Relaxed point defects in ScAg3Sb2S6 (R3)

Each is one defect in a periodic cell, named by the atoms that it adds and removes. Nearby atoms may have rearranged, and its site needn't be the most stable one. Unless it was free, the lattice is the bulk crystal's, which may come from another functional.

Pd in place of one Ag atom (Ag11PdS24Sb8Sc4, charge +1), loosely relaxed in r2SCAN+rVV10:
48
Lattice="-6.8985 -3.9828 7.2646 0 7.9657 7.2646 -6.8985 3.9828 -7.2646" pbc="T T T"
Sc -6.854 4.139 -6.717
S -5.465 2.947 -4.929
Ag -7.574 2.686 -3.754
Ag -7.926 5.773 -3.834
Pd -5.117 4.933 -3.575
S -4.642 3.751 -1.582
S -8.01 1.99 -1.469
S -8.03 5.876 -1.376
Sb -6.746 3.739 -0.085
Sb -6.771 7.664 -0.134
Sb -10.452 2.21 0.007
Sb -3.362 1.739 0.118
Sc -10.218 6.09 0.101
S -9.155 0.209 1.309
S -5.69 1.572 1.311
S -2.633 3.843 1.306
S -5.457 6.063 1.265
S -9.288 4.003 1.36
S -8.783 7.779 1.454
S -12.538 2.145 1.718
S -2.175 0.245 1.845
Ag -10.422 4.102 3.456
Ag -4.961 6.783 3.475
Ag -5.399 0.892 3.602
Ag -3.244 4.016 3.593
Ag -8.825 6.76 3.618
Ag -9.058 0.621 3.674
Ag -1.748 6.87 3.718
Ag -7.068 -1.885 3.763
Ag -11.972 6.852 3.871
S -11.682 2.937 5.084
S -8.129 1.708 5.599
S -4.854 7.548 5.718
S -4.146 3.991 5.788
S -4.694 0.425 5.86
S -8.482 6.068 5.868
S -1.298 6.463 6.044
S -7.618 -1.946 6.074
S -11.81 7.693 6.087
Sc -10.335 1.75 6.913
Sc -7.016 7.851 7.037
Sb -6.912 0.187 7.203
Sb -3.453 5.949 7.164
Sb -6.924 3.986 7.522
Sb -10.435 6.255 7.547
S -9.043 3.369 8.667
S -5.387 2.401 8.844
S -6.311 6.041 8.782

Pd in place of one Ag atom (Ag11PdS24Sb8Sc4, charge +3), loosely relaxed in r2SCAN+rVV10:
48
Lattice="-6.8985 -3.9828 7.2646 0 7.9657 7.2646 -6.8985 3.9828 -7.2646" pbc="T T T"
S -5.469 3.562 -5.063
Ag -7.514 3.17 -3.646
Pd -5.07 5.156 -3.222
S -7.884 2.02 -1.518
S -4.603 3.865 -1.4
S -8.045 5.877 -1.392
Sb -10.228 2.102 -0.19
Sc -0.162 0.011 0.017
Sb -6.761 3.791 0.027
Sc -3.383 5.749 0.023
Sc -10.3 6.064 0.017
Sb -6.842 7.63 -0.031
Sb -3.394 1.844 0.139
S -9.067 0.213 1.294
S -5.695 1.643 1.34
S -9.394 3.951 1.306
S -5.557 6.008 1.445
S -8.933 7.715 1.44
S -2.446 3.815 1.524
S -2.158 0.181 1.655
S -12.464 1.618 1.692
Ag -1.582 1.945 3.435
Ag -10.268 3.646 3.472
Ag -6.973 -1.983 3.647
Ag -5.417 0.937 3.594
Ag -3.458 4.16 3.647
Ag -9.011 6.585 3.552
Ag -4.903 6.829 3.589
Ag -8.922 0.767 3.683
Ag -12.117 6.866 3.733
Ag -1.711 6.89 3.694
S -11.501 3.066 5.397
S -4.665 0.316 5.765
S -8.106 1.611 5.826
S -4.355 4 5.834
S -8.402 6.111 5.818
S -4.685 7.681 5.807
S -7.736 -1.995 5.901
S -1.303 6.165 5.931
S -11.737 7.677 5.946
Sc -6.906 7.856 7.057
Sb -6.77 0.03 7.184
Sb -3.484 5.891 7.243
Sb -6.958 3.964 7.401
Sb -10.296 6.245 7.424
S -5.555 2.27 8.723
S -9.087 3.593 8.728
S -6.145 5.996 8.686

Pd in place of one Ag atom (Ag11PdS24Sb8Sc4, charge -1), loosely relaxed in r2SCAN+rVV10:
48
Lattice="-6.8985 -3.9828 7.2646 0 7.9657 7.2646 -6.8985 3.9828 -7.2646" pbc="T T T"
Sc -6.876 3.992 -7.155
Ag -7.948 5.135 -3.71
Ag -6.454 2.549 -3.517
S -7.713 2.003 -1.505
S -4.782 4.239 -1.51
S -8.188 5.707 -1.373
Sb -6.895 3.944 -0.073
Sb -10.308 2.015 0.044
Sc -10.318 5.985 0.068
Sb -6.897 7.929 0.133
Sb -3.427 1.985 0.17
S -9.016 0.269 1.374
S -5.6 1.653 1.438
S -2.652 4.028 1.434
S -5.563 6.206 1.415
S -2.112 0.317 1.546
S -12.406 1.741 1.472
S -9.463 3.964 1.462
S -9.043 7.71 1.5
S -6.013 9.941 1.455
Pd -12.019 1.083 3.64
Ag -10.556 3.638 3.581
Ag -8.789 6.743 3.635
Ag -5.004 6.883 3.607
Ag -6.908 -1.874 3.651
Ag -9.087 0.941 3.688
Ag -5.322 0.892 3.651
Ag -3.428 4.129 3.659
Ag -11.962 6.881 3.695
Ag -1.803 6.911 3.652
S -8.179 1.707 5.782
S -11.262 4.036 5.833
S -8.216 6.169 5.847
S -4.704 7.686 5.807
S -7.715 -1.996 5.868
S -4.767 0.312 5.868
S -4.247 4.009 5.872
S -1.294 6.277 5.871
S -11.637 7.727 5.877
Sc -10.37 1.993 7.114
Sb -6.893 -0.006 7.207
Sb -10.371 5.997 7.242
Sb -3.423 5.991 7.211
Sc -6.899 7.956 7.179
Sb -6.913 3.974 7.408
S -9.057 3.652 8.696
S -6.083 5.982 8.706
S -5.576 2.239 8.756

Pd in place of one Ag atom (Ag11PdS24Sb8Sc4, atomic moments summing to 0.8 μB), loosely relaxed in r2SCAN+rVV10:
48
Lattice="-6.8985 -3.9828 7.2646 0 7.9657 7.2646 -6.8985 3.9828 -7.2646" pbc="T T T"
Sc -6.871 3.994 -7.133
Ag -8.027 5.149 -3.674
Ag -6.435 2.555 -3.467
S -7.739 2.012 -1.48
S -4.748 4.209 -1.524
S -8.127 5.78 -1.363
Sb -6.878 3.961 -0.077
Sb -10.333 2.003 0.007
Sc -10.317 5.985 0.057
Sb -3.419 1.966 0.172
Sb -6.91 7.956 0.172
S -9.091 0.208 1.354
S -5.619 1.658 1.437
S -9.416 3.945 1.426
S -2.662 4.015 1.432
S -5.582 6.198 1.413
S -12.418 1.792 1.473
S -9.051 7.715 1.509
S -5.984 9.986 1.513
S -2.11 0.307 1.567
Ag -5.32 0.889 3.643
Ag -9.056 0.958 3.633
Pd -11.964 1.14 3.648
Ag -10.493 3.646 3.562
Ag -8.791 6.745 3.641
Ag -5.013 6.87 3.609
Ag -6.91 -1.906 3.656
Ag -3.44 4.128 3.66
Ag -11.963 6.886 3.697
Ag -1.803 6.91 3.664
S -8.201 1.719 5.744
S -11.287 3.984 5.781
S -8.209 6.147 5.842
S -4.729 7.691 5.808
S -7.704 -1.991 5.881
S -4.757 0.316 5.861
S -4.248 4.01 5.881
S -1.293 6.279 5.893
S -11.64 7.706 5.89
Sc -10.365 1.991 7.12
Sb -6.907 0.026 7.184
Sb -10.361 5.958 7.204
Sb -3.439 6.002 7.202
Sc -6.911 7.949 7.193
Sb -6.903 3.95 7.404
S -9.055 3.649 8.698
S -6.101 5.964 8.702
S -5.558 2.23 8.759

Pd in place of one Ag atom (Ag11PdS24Sb8Sc4, charge +2, atomic moments summing to 0.7 μB), relaxed in r2SCAN+rVV10:
48
Lattice="-6.8985 -3.9828 7.2646 0 7.9657 7.2646 -6.8985 3.9828 -7.2646" pbc="T T T"
Sc -6.878 4.109 -6.764
S -5.516 2.935 -4.936
Ag -7.958 5.768 -3.873
Ag -7.628 2.714 -3.742
Pd -5.096 4.889 -3.582
S -8.041 2 -1.458
S -4.651 3.74 -1.545
S -8.037 5.879 -1.409
Sb -6.788 3.776 -0.066
Sb -6.759 7.634 -0.139
Sb -10.433 2.209 0.02
Sb -3.391 1.772 0.095
Sc -10.231 6.094 0.061
S -9.148 0.207 1.339
S -5.693 1.637 1.324
S -2.569 3.839 1.317
S -5.458 6.039 1.3
S -9.305 4.016 1.362
S -8.791 7.753 1.432
S -12.54 2.114 1.718
S -2.193 0.226 1.791
Ag -10.464 4.126 3.454
Ag -4.938 6.814 3.503
Ag -5.398 0.836 3.592
Ag -3.234 4.031 3.59
Ag -8.815 6.776 3.615
Ag -9.004 0.619 3.705
Ag -1.728 6.892 3.717
Ag -7.077 -1.882 3.765
Ag -11.985 6.862 3.843
S -11.645 2.88 5.09
S -8.096 1.704 5.647
S -4.188 3.997 5.765
S -4.806 7.597 5.755
S -4.676 0.337 5.852
S -8.456 6.1 5.871
S -1.269 6.409 6.029
S -11.785 7.752 6.05
S -7.69 -1.964 6.065
Sc -10.31 1.757 6.967
Sc -6.996 7.872 7.074
Sb -6.899 0.15 7.219
Sb -3.433 5.923 7.172
Sb -6.938 4.004 7.518
Sb -10.417 6.29 7.513
S -9.064 3.433 8.68
S -5.422 2.367 8.816
S -6.273 6.051 8.796
